Relaxed structures: Pm-3m KMgF3(100) on P41212 MgAs4(101)

6 cells of KMgF3(100) on 1 of MgAs4(101), with [011] along [010]; the film is strained by −0.1% and −3.3% in the plane and +1.3% along its normal. The learned potential PET-MAD placed the film on the substrate, for up to three pairs of terminations. DFT then relaxed up to 6 Å on each side of the interface, with the rest of the substrate held and the rest of the film rigid, and the same atoms of each slab alone.

The interface (80 As, 90 F, 30 K and 50 Mg atoms), relaxed in r2SCAN+rVV10:
250
Lattice="5.4005 0 0 0 16.7407 0 0 0 60.48" pbc="T T F"
As 3.872 11.186 7.582
As 1.795 9.969 8.174
Mg 3.457 13.554 8.44
As 3.459 7.028 8.529
As 4.967 15.616 8.642
Mg 1.839 5.092 9.236
As 3.13 0.375 9.255
As 0.053 11.122 9.526
As 4.634 2.116 10.015
As 5.028 6.156 10.147
As 2.585 8.676 10.095
As 1.461 13.088 10.07
As 2.719 3.311 10.808
As 0.229 14.995 10.899
As 0.662 7.936 11.42
As 2.185 16.362 11.428
Mg 4.372 10.046 11.786
As 3.651 5.218 11.975
As 2.756 12.34 12.013
Mg 0.918 1.871 12.189
Mg 3.713 14.766 12.997
As 0.124 4.321 13.149
As 0.946 11.466 13.379
Mg 1.634 6.549 13.547
As 4.862 0.358 13.8
As 3.238 8.728 13.8
As 3.061 1.871 14.414
As 5.277 13.215 14.686
As 1.754 14.674 15.138
As 5.04 7.905 15.211
As 2.34 10.503 15.18
As 4.455 3.734 15.252
As 2.577 5.192 15.705
As 0.361 16.536 15.976
As 2.162 1.309 16.59
As 0.538 9.679 16.59
Mg 4.334 11.858 16.844
As 3.646 6.942 17.012
As 2.824 14.087 17.242
Mg 1.066 3.671 17.381
Mg 3.766 16.479 18.121
As 0.124 6.063 18.261
As 0.946 13.208 18.491
Mg 1.634 8.292 18.659
As 4.862 2.1 18.912
As 3.238 10.47 18.912
As 3.061 3.614 19.526
As 5.277 14.957 19.798
As 5.04 9.647 20.323
As 2.34 12.245 20.292
As 1.754 16.416 20.25
As 4.455 5.476 20.364
As 2.577 6.935 20.816
As 0.361 1.537 21.088
As 2.162 3.051 21.702
As 0.538 11.422 21.702
Mg 4.334 13.6 21.955
As 3.646 8.684 22.123
As 2.824 15.829 22.354
Mg 1.066 5.413 22.493
Mg 3.766 1.48 23.233
As 0.124 7.805 23.372
As 0.946 14.95 23.602
Mg 1.634 10.034 23.771
As 4.862 3.843 24.024
As 3.238 12.213 24.024
As 3.061 5.356 24.638
As 5.277 16.699 24.91
As 1.754 1.417 25.362
As 5.04 11.389 25.435
As 2.34 13.987 25.403
As 4.455 7.218 25.476
As 2.577 8.677 25.928
As 0.361 3.28 26.2
As 2.162 4.793 26.814
As 0.538 13.164 26.814
Mg 4.334 15.342 27.067
As 3.646 10.426 27.235
As 2.865 0.865 27.453
Mg 1.018 7.088 27.648
Mg 3.594 3.247 28.576
As 0.087 9.525 28.583
Mg 1.695 11.849 28.73
As 0.996 16.728 28.71
As 3.325 14.024 29.155
As 4.962 5.462 29.377
As 2.988 6.864 29.754
As 0.002 1.763 30.002
As 5.295 13.291 30.361
As 2.435 15.805 30.505
As 4.306 8.719 30.57
As 1.973 2.932 30.814
As 2.775 10.641 30.803
As 0.553 4.759 31.57
Mg 4.539 0.182 31.89
As 0.792 14.848 31.947
As 2.313 6.388 32.012
As 4.421 11.899 32.125
As 1.12 10.785 32.56
Mg 0.557 8.162 32.796
F 4.315 0.318 33.8
F 4.674 8.38 34.318
F 1.807 8.379 34.647
F 1.761 0.107 34.761
Mg 3.119 1.539 34.757
F 1.804 2.885 34.823
F 4.521 2.865 34.832
Mg 0.472 4.255 34.814
Mg 3.211 6.987 34.754
Mg 0.641 15.288 34.751
F 1.841 5.644 34.944
F 4.599 5.693 34.854
F 4.561 14.105 34.853
Mg 0.634 9.93 35.044
Mg 3.309 12.603 34.968
F 1.935 13.944 35.002
F 4.641 11.201 35.145
F 2.01 11.203 35.349
F 3.276 1.364 36.757
K 0.539 1.506 36.794
F 0.499 4.232 36.85
K 3.218 4.251 36.771
K 0.553 6.962 36.843
F 3.281 7.168 36.781
K 3.22 15.405 36.842
F 0.477 15.515 36.782
F 0.53 9.597 36.926
K 0.583 12.7 36.921
K 3.294 9.821 36.99
F 3.355 12.737 36.956
F 1.896 0.085 38.837
Mg 3.252 1.462 38.836
F 1.905 2.854 38.817
F 4.595 2.851 38.846
Mg 0.545 4.245 38.844
F 1.905 5.647 38.819
F 4.595 5.643 38.842
F 4.597 0.081 38.861
Mg 3.259 7.039 38.853
F 1.921 8.428 38.91
F 4.612 8.417 38.926
Mg 0.564 9.812 38.9
F 1.911 11.228 38.852
F 4.622 11.222 38.884
Mg 3.271 12.643 38.891
F 4.62 14.046 38.919
F 1.906 14.052 38.863
Mg 0.546 15.443 38.851
K 0.558 1.466 40.871
F 3.259 1.466 40.871
F 0.558 4.257 40.871
K 3.259 4.257 40.871
K 0.558 7.047 40.871
F 3.259 7.047 40.871
F 0.558 9.837 40.871
K 3.259 9.837 40.871
K 0.558 12.627 40.871
F 3.259 12.627 40.871
F 0.558 15.417 40.871
K 3.259 15.417 40.871
F 1.908 0.071 42.871
F 4.609 0.071 42.871
Mg 3.259 1.466 42.871
F 1.908 2.862 42.871
F 4.609 2.862 42.871
Mg 0.558 4.257 42.871
F 1.908 5.652 42.871
F 4.609 5.652 42.871
Mg 3.259 7.047 42.871
F 1.908 8.442 42.871
F 4.609 8.442 42.871
Mg 0.558 9.837 42.871
F 1.908 11.232 42.871
F 4.609 11.232 42.871
Mg 3.259 12.627 42.871
F 1.908 14.022 42.871
F 4.609 14.022 42.871
Mg 0.558 15.417 42.871
K 0.558 1.466 44.871
F 3.259 1.466 44.871
F 0.558 4.257 44.871
K 3.259 4.257 44.871
K 0.558 7.047 44.871
F 3.259 7.047 44.871
F 0.558 9.837 44.871
K 3.259 9.837 44.871
K 0.558 12.627 44.871
F 3.259 12.627 44.871
F 0.558 15.417 44.871
K 3.259 15.417 44.871
F 1.908 0.071 46.871
F 4.609 0.071 46.871
Mg 3.259 1.466 46.871
F 1.908 2.862 46.871
F 4.609 2.862 46.871
Mg 0.558 4.257 46.871
F 1.908 5.652 46.871
F 4.609 5.652 46.871
Mg 3.259 7.047 46.871
F 1.908 8.442 46.871
F 4.609 8.442 46.871
Mg 0.558 9.837 46.871
F 1.908 11.232 46.871
F 4.609 11.232 46.871
Mg 3.259 12.627 46.871
F 1.908 14.022 46.871
F 4.609 14.022 46.871
Mg 0.558 15.417 46.871
K 0.554 1.463 48.869
F 3.257 1.467 48.875
F 0.557 4.258 48.875
K 3.255 4.253 48.869
K 0.554 7.043 48.869
F 3.257 7.048 48.875
F 0.557 9.838 48.875
K 3.255 9.833 48.869
K 0.554 12.624 48.869
F 3.257 12.628 48.875
F 0.557 15.418 48.875
K 3.255 15.414 48.869
F 1.907 0.071 50.873
F 4.608 0.072 50.874
Mg 3.257 1.467 50.886
F 1.908 2.863 50.874
F 4.607 2.862 50.873
Mg 0.557 4.257 50.886
F 1.907 5.652 50.873
F 4.608 5.653 50.874
Mg 3.257 7.047 50.886
F 1.908 8.443 50.874
F 4.607 8.442 50.873
Mg 0.557 9.837 50.886
F 1.907 11.232 50.873
F 4.608 11.233 50.874
Mg 3.257 12.627 50.886
F 1.908 14.023 50.874
F 4.607 14.022 50.873
Mg 0.557 15.418 50.886
K 0.559 1.469 52.836
K 3.26 4.259 52.836
K 0.559 7.049 52.836
K 3.26 9.839 52.836
K 0.559 12.629 52.836
K 3.26 15.419 52.836
F 3.258 1.469 52.888
F 0.558 4.259 52.888
F 3.258 7.049 52.888
F 0.558 9.839 52.888
F 3.258 12.629 52.888
F 0.558 15.419 52.888

The strained slab of Pm-3m KMgF3(100) alone (90 F, 30 K and 30 Mg atoms), relaxed in r2SCAN+rVV10:
150
Lattice="5.4005 0 0 0 16.7407 0 0 0 32" pbc="T T F"
F 1.929 0.087 6.957
F 4.629 0.084 6.955
F 1.928 2.874 6.96
F 4.629 2.877 6.96
F 1.929 5.667 6.961
F 4.628 5.665 6.953
F 1.932 8.454 6.955
F 4.633 8.456 6.958
F 1.93 11.247 6.954
F 4.629 11.242 6.957
F 1.929 14.034 6.956
F 4.63 14.035 6.962
Mg 3.281 1.481 7.077
Mg 0.58 4.271 7.078
Mg 3.283 7.059 7.075
Mg 0.583 9.851 7.075
Mg 3.281 12.64 7.076
Mg 0.582 15.43 7.076
K 0.58 1.478 8.976
F 3.28 1.478 9.032
F 0.578 4.272 9.031
K 3.278 4.268 8.975
K 0.585 7.067 8.973
F 3.281 7.06 9.03
K 3.285 9.85 8.971
F 0.583 9.85 9.03
K 0.581 12.642 8.976
F 3.279 12.639 9.03
F 0.58 15.432 9.031
K 3.282 15.43 8.975
F 1.93 0.085 11.024
F 4.631 0.083 11.023
Mg 3.282 1.479 11.033
F 1.931 2.874 11.022
F 4.632 2.874 11.023
Mg 0.581 4.271 11.032
F 1.93 5.665 11.022
F 4.63 5.665 11.025
Mg 3.282 7.059 11.032
F 1.93 8.451 11.022
F 4.629 8.457 11.022
Mg 0.583 9.849 11.032
F 1.933 11.243 11.024
F 4.633 11.246 11.021
Mg 3.282 12.639 11.031
F 1.93 14.034 11.021
F 4.631 14.036 11.021
Mg 0.582 15.43 11.032
K 0.581 1.479 13.03
F 3.281 1.479 13.03
F 0.581 4.269 13.03
K 3.281 4.269 13.03
K 0.581 7.059 13.03
F 3.281 7.059 13.03
F 0.581 9.85 13.03
K 3.281 9.85 13.03
K 0.581 12.64 13.03
F 3.281 12.64 13.03
F 0.581 15.43 13.03
K 3.281 15.43 13.03
F 1.931 0.084 15.03
F 4.631 0.084 15.03
Mg 3.281 1.479 15.03
F 1.931 2.874 15.03
F 4.631 2.874 15.03
Mg 0.581 4.269 15.03
F 1.931 5.665 15.03
F 4.631 5.665 15.03
Mg 3.281 7.059 15.03
F 1.931 8.455 15.03
F 4.631 8.455 15.03
Mg 0.581 9.85 15.03
F 1.931 11.245 15.03
F 4.631 11.245 15.03
Mg 3.281 12.64 15.03
F 1.931 14.035 15.03
F 4.631 14.035 15.03
Mg 0.581 15.43 15.03
K 0.581 1.479 17.03
F 3.281 1.479 17.03
F 0.581 4.269 17.03
K 3.281 4.269 17.03
K 0.581 7.059 17.03
F 3.281 7.059 17.03
F 0.581 9.85 17.03
K 3.281 9.85 17.03
K 0.581 12.64 17.03
F 3.281 12.64 17.03
F 0.581 15.43 17.03
K 3.281 15.43 17.03
F 1.931 0.084 19.03
F 4.631 0.084 19.03
Mg 3.281 1.479 19.03
F 1.931 2.874 19.03
F 4.631 2.874 19.03
Mg 0.581 4.269 19.03
F 1.931 5.665 19.03
F 4.631 5.665 19.03
Mg 3.281 7.059 19.03
F 1.931 8.455 19.03
F 4.631 8.455 19.03
Mg 0.581 9.85 19.03
F 1.931 11.245 19.03
F 4.631 11.245 19.03
Mg 3.281 12.64 19.03
F 1.931 14.035 19.03
F 4.631 14.035 19.03
Mg 0.581 15.43 19.03
K 0.577 1.476 21.028
F 3.28 1.48 21.034
F 0.58 4.27 21.034
K 3.277 4.266 21.028
K 0.577 7.056 21.028
F 3.28 7.061 21.034
K 3.277 9.846 21.028
F 0.58 9.851 21.034
K 0.577 12.636 21.028
F 3.28 12.641 21.034
F 0.58 15.431 21.034
K 3.277 15.427 21.028
F 1.929 0.084 23.032
F 4.631 0.085 23.033
Mg 3.28 1.48 23.045
F 1.93 2.875 23.033
F 4.63 2.874 23.032
Mg 0.58 4.27 23.045
F 1.929 5.665 23.032
F 4.631 5.665 23.033
Mg 3.28 7.06 23.045
F 1.93 8.456 23.033
F 4.63 8.455 23.032
Mg 0.58 9.85 23.045
F 1.929 11.245 23.032
F 4.631 11.246 23.033
Mg 3.28 12.64 23.045
F 1.93 14.036 23.033
F 4.63 14.035 23.032
Mg 0.58 15.43 23.045
K 0.582 1.482 24.995
F 3.281 1.481 25.047
F 0.581 4.272 25.047
K 3.283 4.272 24.995
K 0.582 7.062 24.995
F 3.281 7.062 25.047
F 0.581 9.852 25.047
K 3.283 9.852 24.995
K 0.582 12.642 24.995
F 3.281 12.642 25.047
F 0.581 15.432 25.047
K 3.283 15.432 24.995

The interface (80 As, 90 F, 30 K and 50 Mg atoms), relaxed in r2SCAN+rVV10:
250
Lattice="5.4005 0 0 0 16.7407 0 0 0 60.48" pbc="T T F"
As 5.225 2.978 7.765
Mg 0.984 0.729 8.051
As 3.163 6.896 8.497
As 4.896 15.334 8.551
Mg 1.516 4.723 8.782
As 0.354 9.462 8.966
As 3.266 0.215 9.319
As 5.265 11.658 9.449
As 1.867 12.971 9.891
As 4.599 2.192 9.995
As 4.891 6.103 10.007
As 2.426 8.657 10.008
As 2.619 3.394 10.724
As 0.437 14.798 10.737
As 0.49 7.893 11.317
As 2.222 16.315 11.421
Mg 4.312 10.128 11.642
As 3.618 5.212 11.913
As 2.816 12.314 12.022
Mg 1.041 1.891 12.215
Mg 3.815 14.707 12.885
As 0.124 4.321 13.073
As 0.946 11.466 13.304
Mg 1.634 6.549 13.472
As 4.862 0.358 13.725
As 3.238 8.728 13.725
As 3.061 1.871 14.339
As 5.277 13.215 14.611
As 5.04 7.905 15.135
As 2.34 10.503 15.104
As 1.754 14.674 15.063
As 4.455 3.734 15.177
As 2.577 5.192 15.629
As 0.361 16.536 15.901
As 2.162 1.309 16.515
As 0.538 9.679 16.515
Mg 4.334 11.858 16.768
As 3.646 6.942 16.936
As 2.824 14.087 17.166
Mg 1.066 3.671 17.305
Mg 3.766 16.479 18.046
As 0.124 6.063 18.185
As 0.946 13.208 18.415
Mg 1.634 8.292 18.583
As 4.862 2.1 18.837
As 3.238 10.47 18.837
As 3.061 3.614 19.451
As 5.277 14.957 19.722
As 5.04 9.647 20.247
As 2.34 12.245 20.216
As 1.754 16.416 20.175
As 4.455 5.476 20.289
As 2.577 6.935 20.741
As 0.361 1.537 21.012
As 2.162 3.051 21.627
As 0.538 11.422 21.627
Mg 4.334 13.6 21.88
As 3.646 8.684 22.048
As 2.824 15.829 22.278
Mg 1.066 5.413 22.417
Mg 3.766 1.48 23.158
As 0.124 7.805 23.297
As 0.946 14.95 23.527
Mg 1.634 10.034 23.695
As 4.862 3.843 23.948
As 3.238 12.213 23.949
As 3.061 5.356 24.563
As 5.277 16.699 24.834
As 1.754 1.417 25.286
As 2.34 13.987 25.328
As 4.455 7.218 25.4
As 5.04 11.389 25.359
As 2.577 8.677 25.853
As 0.361 3.28 26.124
As 2.162 4.793 26.738
As 0.538 13.164 26.738
Mg 4.334 15.342 26.992
As 3.646 10.426 27.16
As 2.853 0.822 27.349
Mg 1.061 7.146 27.574
Mg 3.739 3.22 28.253
As 0.104 9.562 28.471
As 0.963 16.669 28.557
Mg 1.646 11.758 28.807
As 4.837 5.572 29.124
As 3.233 13.94 29.102
As 3.046 7.126 29.652
As 5.188 1.615 29.868
As 1.651 3.111 30.241
As 2.29 15.733 30.429
As 5.12 13.11 30.46
As 4.446 8.934 30.57
As 2.485 10.257 31.213
As 0.407 4.993 31.281
As 2.1 6.672 31.803
As 3.252 12.345 31.809
As 0.552 14.871 31.86
Mg 4.305 0.286 32.003
As 2.841 2.448 32.142
Mg 3.461 4.701 33.093
F 4.428 0.257 34.055
F 4.558 5.786 34.392
F 4.297 3.228 34.648
F 2.037 5.493 34.591
Mg 3.086 7.242 34.648
Mg 2.973 1.585 34.671
F 4.422 8.581 34.664
Mg 0.382 9.957 34.728
F 1.754 11.292 34.708
F 4.462 11.361 34.69
Mg 3.067 12.72 34.727
F 4.348 14.187 34.715
Mg 0.389 15.45 34.657
F 1.709 0.124 34.761
Mg 0.476 4.346 34.819
F 1.665 8.489 34.776
F 1.695 14.069 34.883
F 1.643 2.908 35.125
K 3.078 9.969 36.648
F 3.222 1.461 36.661
F 0.327 4.546 36.734
F 3.115 7.062 36.652
K 0.379 7.228 36.702
F 0.362 9.942 36.725
K 0.364 12.711 36.662
F 3.099 12.683 36.735
K 3.027 15.458 36.679
F 0.261 15.598 36.68
K 0.39 1.484 36.754
K 3.091 4.351 36.809
F 1.726 0.171 38.691
Mg 3.09 1.548 38.699
F 1.73 2.958 38.653
F 4.434 2.966 38.695
Mg 0.378 4.375 38.729
F 1.737 5.755 38.727
Mg 3.082 7.154 38.706
F 1.728 8.535 38.684
F 4.431 8.535 38.697
Mg 0.375 9.946 38.714
F 1.724 11.329 38.731
F 4.422 11.325 38.743
Mg 3.073 12.72 38.712
F 1.716 14.126 38.686
F 4.416 14.124 38.721
Mg 0.361 15.509 38.702
F 4.433 0.174 38.77
F 4.424 5.759 38.758
K 0.377 1.568 40.717
F 3.077 1.568 40.717
F 0.377 4.358 40.717
K 3.077 4.358 40.717
K 0.377 7.148 40.717
F 3.077 7.148 40.717
F 0.377 9.938 40.717
K 3.077 9.938 40.717
K 0.377 12.728 40.717
F 3.077 12.728 40.717
F 0.377 15.518 40.717
K 3.077 15.518 40.717
F 1.727 0.173 42.717
F 4.427 0.173 42.717
Mg 3.077 1.568 42.717
F 1.727 2.963 42.717
F 4.427 2.963 42.717
Mg 0.377 4.358 42.717
F 1.727 5.753 42.717
F 4.427 5.753 42.717
Mg 3.077 7.148 42.717
F 1.727 8.543 42.717
F 4.427 8.543 42.717
Mg 0.377 9.938 42.717
F 1.727 11.333 42.717
F 4.427 11.333 42.717
Mg 3.077 12.728 42.717
F 1.727 14.123 42.717
F 4.427 14.123 42.717
Mg 0.377 15.518 42.717
K 0.377 1.568 44.717
F 3.077 1.568 44.717
F 0.377 4.358 44.717
K 3.077 4.358 44.717
K 0.377 7.148 44.717
F 3.077 7.148 44.717
F 0.377 9.938 44.717
K 3.077 9.938 44.717
K 0.377 12.728 44.717
F 3.077 12.728 44.717
F 0.377 15.518 44.717
K 3.077 15.518 44.717
F 1.727 0.173 46.717
F 4.427 0.173 46.717
Mg 3.077 1.568 46.717
F 1.727 2.963 46.717
F 4.427 2.963 46.717
Mg 0.377 4.358 46.717
F 1.727 5.753 46.717
F 4.427 5.753 46.717
Mg 3.077 7.148 46.717
F 1.727 8.543 46.717
F 4.427 8.543 46.717
Mg 0.377 9.938 46.717
F 1.727 11.333 46.717
F 4.427 11.333 46.717
Mg 3.077 12.728 46.717
F 1.727 14.123 46.717
F 4.427 14.123 46.717
Mg 0.377 15.518 46.717
K 0.373 1.565 48.716
F 3.075 1.569 48.722
F 0.375 4.359 48.722
K 3.073 4.355 48.716
K 0.373 7.145 48.716
F 3.075 7.149 48.722
F 0.375 9.939 48.722
K 3.073 9.935 48.716
K 0.373 12.725 48.716
F 3.075 12.729 48.722
F 0.375 15.519 48.722
K 3.073 15.515 48.716
F 1.725 0.173 50.719
F 4.426 0.174 50.72
Mg 3.075 1.569 50.732
F 1.726 2.964 50.72
F 4.425 2.963 50.719
Mg 0.375 4.359 50.732
F 1.725 5.753 50.719
F 4.426 5.754 50.72
Mg 3.075 7.149 50.732
F 1.726 8.544 50.72
F 4.425 8.543 50.719
Mg 0.375 9.939 50.732
F 1.725 11.333 50.719
F 4.426 11.334 50.72
Mg 3.075 12.729 50.732
F 1.726 14.124 50.72
F 4.425 14.123 50.719
Mg 0.375 15.519 50.732
K 0.378 1.57 52.682
F 3.076 1.57 52.734
F 0.376 4.36 52.734
K 3.078 4.361 52.682
K 0.378 7.151 52.682
F 3.076 7.15 52.734
F 0.376 9.94 52.734
K 3.078 9.941 52.682
K 0.378 12.731 52.682
F 3.076 12.73 52.734
F 0.376 15.521 52.734
K 3.078 15.521 52.682

The interface (80 As, 90 F, 30 K and 50 Mg atoms), relaxed in r2SCAN+rVV10:
250
Lattice="5.4005 0 0 0 16.7407 0 0 0 60.48" pbc="T T F"
As 5.225 2.978 7.54
Mg 0.984 0.729 7.826
As 3.163 6.896 8.272
As 4.896 15.334 8.326
Mg 1.516 4.723 8.557
As 0.354 9.462 8.741
As 3.266 0.215 9.094
As 5.265 11.658 9.224
As 1.867 12.971 9.666
As 4.599 2.192 9.77
As 4.891 6.103 9.782
As 2.426 8.657 9.783
As 2.619 3.394 10.499
As 0.437 14.798 10.512
As 0.49 7.893 11.092
As 2.222 16.315 11.196
Mg 4.312 10.128 11.417
As 3.618 5.212 11.688
As 2.816 12.314 11.797
Mg 1.041 1.891 11.99
Mg 3.815 14.707 12.66
As 0.124 4.321 12.849
As 0.946 11.466 13.079
Mg 1.634 6.549 13.247
As 4.862 0.358 13.5
As 3.238 8.728 13.5
As 3.061 1.871 14.114
As 5.277 13.215 14.386
As 1.754 14.674 14.838
As 5.04 7.905 14.911
As 2.34 10.503 14.879
As 4.455 3.734 14.952
As 2.577 5.192 15.404
As 0.361 16.536 15.676
As 2.162 1.309 16.29
As 0.538 9.679 16.29
Mg 4.334 11.858 16.543
As 3.646 6.942 16.711
As 2.824 14.087 16.941
Mg 1.066 3.671 17.081
Mg 3.766 16.479 17.821
As 0.124 6.063 17.96
As 0.946 13.208 18.19
Mg 1.634 8.292 18.359
As 4.862 2.1 18.612
As 3.238 10.47 18.612
As 3.061 3.614 19.226
As 5.277 14.957 19.497
As 1.754 16.416 19.95
As 5.04 9.647 20.022
As 2.34 12.245 19.991
As 4.455 5.476 20.064
As 2.577 6.935 20.516
As 0.361 1.537 20.788
As 2.162 3.051 21.402
As 0.538 11.422 21.402
Mg 4.334 13.6 21.655
As 3.646 8.684 21.823
As 2.824 15.829 22.053
Mg 1.066 5.413 22.192
Mg 3.766 1.48 22.933
As 0.124 7.805 23.072
As 0.946 14.95 23.302
Mg 1.634 10.034 23.47
As 4.862 3.843 23.723
As 3.238 12.213 23.724
As 3.061 5.356 24.338
As 5.277 16.699 24.609
As 1.754 1.417 25.062
As 5.04 11.389 25.134
As 2.34 13.987 25.103
As 4.455 7.218 25.175
As 2.577 8.677 25.628
As 0.361 3.28 25.899
As 2.162 4.793 26.514
As 0.538 13.164 26.513
Mg 4.334 15.342 26.767
As 3.646 10.426 26.935
As 2.855 0.802 27.132
Mg 1.147 7.181 27.396
Mg 3.775 3.285 27.967
As 0.092 9.555 28.239
As 0.935 16.686 28.293
Mg 1.629 11.684 28.575
As 4.944 5.607 28.85
As 3.173 13.936 29.01
As 5.368 1.808 29.436
As 3.147 7.088 29.562
As 1.939 3.036 30.099
As 2.214 15.833 30.211
As 5.193 13.293 30.302
As 4.521 8.969 30.395
As 0.614 4.936 30.931
As 2.53 10.299 30.879
As 3.105 12.529 31.311
Mg 4.204 0.551 31.397
As 2.294 6.488 31.745
As 0.446 15.122 31.744
As 2.412 2.245 32.331
Mg 3.939 4.39 32.565
F 4.422 4.58 34.416
K 4.491 7.481 34.764
K 1.813 10.14 34.767
K 4.531 12.913 34.849
K 1.699 4.529 34.927
F 1.78 7.304 34.866
F 4.512 10.133 34.859
F 1.83 12.88 34.872
K 1.818 15.655 34.887
F 4.498 15.732 34.899
F 1.823 1.643 34.994
K 4.544 1.624 34.966
F 0.425 3.163 36.817
F 3.151 3.167 36.828
F 0.414 5.906 36.802
F 3.137 5.894 36.803
Mg 1.793 7.324 36.818
Mg 4.507 10.115 36.836
Mg 1.814 12.887 36.843
Mg 1.809 1.728 36.906
Mg 4.479 4.541 36.934
F 0.445 8.706 36.872
F 3.161 8.699 36.86
F 0.459 11.501 36.881
F 3.158 11.495 36.888
F 0.465 14.291 36.873
F 3.163 14.288 36.886
Mg 4.51 15.675 36.882
F 0.453 0.344 36.964
F 3.174 0.349 36.975
K 4.505 1.707 38.905
F 1.801 1.803 38.888
K 1.797 4.544 38.898
F 4.499 4.535 38.885
F 1.8 7.278 38.853
K 4.5 7.36 38.864
K 1.806 10.118 38.854
F 4.505 10.094 38.875
F 1.806 12.896 38.878
K 4.509 12.885 38.868
K 1.808 15.654 38.882
F 4.512 15.668 38.896
F 0.454 0.341 40.885
F 3.154 0.341 40.885
Mg 1.804 1.736 40.885
F 0.454 3.131 40.885
F 3.154 3.131 40.885
Mg 4.504 4.527 40.885
F 0.454 5.921 40.885
F 3.154 5.921 40.885
Mg 1.804 7.317 40.885
F 0.454 8.712 40.885
F 3.154 8.712 40.885
Mg 4.504 10.107 40.885
F 0.454 11.502 40.885
F 3.154 11.502 40.885
Mg 1.804 12.897 40.885
F 0.454 14.292 40.885
F 3.154 14.292 40.885
Mg 4.504 15.687 40.885
F 1.804 1.736 42.885
K 4.504 1.736 42.885
K 1.804 4.527 42.885
F 4.504 4.527 42.885
F 1.804 7.317 42.885
K 4.504 7.317 42.885
K 1.804 10.107 42.885
F 4.504 10.107 42.885
F 1.804 12.897 42.885
K 4.504 12.897 42.885
K 1.804 15.687 42.885
F 4.504 15.687 42.885
F 0.454 0.341 44.885
F 3.154 0.341 44.885
Mg 1.804 1.736 44.885
F 0.454 3.131 44.885
F 3.154 3.131 44.885
Mg 4.504 4.527 44.885
F 0.454 5.921 44.885
F 3.154 5.921 44.885
Mg 1.804 7.317 44.885
F 0.454 8.712 44.885
F 3.154 8.712 44.885
Mg 4.504 10.107 44.885
F 0.454 11.502 44.885
F 3.154 11.502 44.885
Mg 1.804 12.897 44.885
F 0.454 14.292 44.885
F 3.154 14.292 44.885
Mg 4.504 15.687 44.885
F 1.804 1.736 46.885
K 4.504 1.736 46.885
K 1.804 4.527 46.885
F 4.504 4.527 46.885
F 1.804 7.317 46.885
K 4.504 7.317 46.885
K 1.804 10.107 46.885
F 4.504 10.107 46.885
F 1.804 12.897 46.885
K 4.504 12.897 46.885
K 1.804 15.687 46.885
F 4.504 15.687 46.885
F 0.453 0.343 48.89
F 3.153 0.339 48.892
Mg 1.807 1.737 48.883
F 0.453 3.129 48.892
F 3.153 3.133 48.89
Mg 4.507 4.527 48.883
F 0.453 5.923 48.89
F 3.153 5.919 48.892
Mg 1.807 7.317 48.883
F 0.453 8.709 48.892
F 3.153 8.713 48.89
Mg 4.507 10.107 48.883
F 0.453 11.503 48.89
F 3.153 11.499 48.892
Mg 1.807 12.897 48.883
F 0.453 14.289 48.892
F 3.153 14.293 48.89
Mg 4.507 15.687 48.883
F 1.804 1.737 50.881
K 4.504 1.736 50.932
K 1.804 4.527 50.932
F 4.505 4.528 50.881
F 1.804 7.318 50.881
K 4.504 7.317 50.932
K 1.804 10.107 50.932
F 4.505 10.108 50.881
F 1.804 12.898 50.881
K 4.504 12.897 50.932
K 1.804 15.687 50.932
F 4.505 15.688 50.881
Mg 1.803 1.736 52.836
Mg 4.503 4.526 52.836
Mg 1.803 7.316 52.836
Mg 4.503 10.106 52.836
Mg 1.803 12.896 52.836
Mg 4.503 15.687 52.836
F 0.449 0.343 52.95
F 3.152 0.34 52.952
F 0.452 3.13 52.952
F 3.149 3.133 52.95
F 0.449 5.923 52.95
F 3.152 5.92 52.952
F 0.452 8.71 52.952
F 3.149 8.713 52.95
F 0.449 11.503 52.95
F 3.152 11.5 52.952
F 0.452 14.29 52.952
F 3.149 14.294 52.95
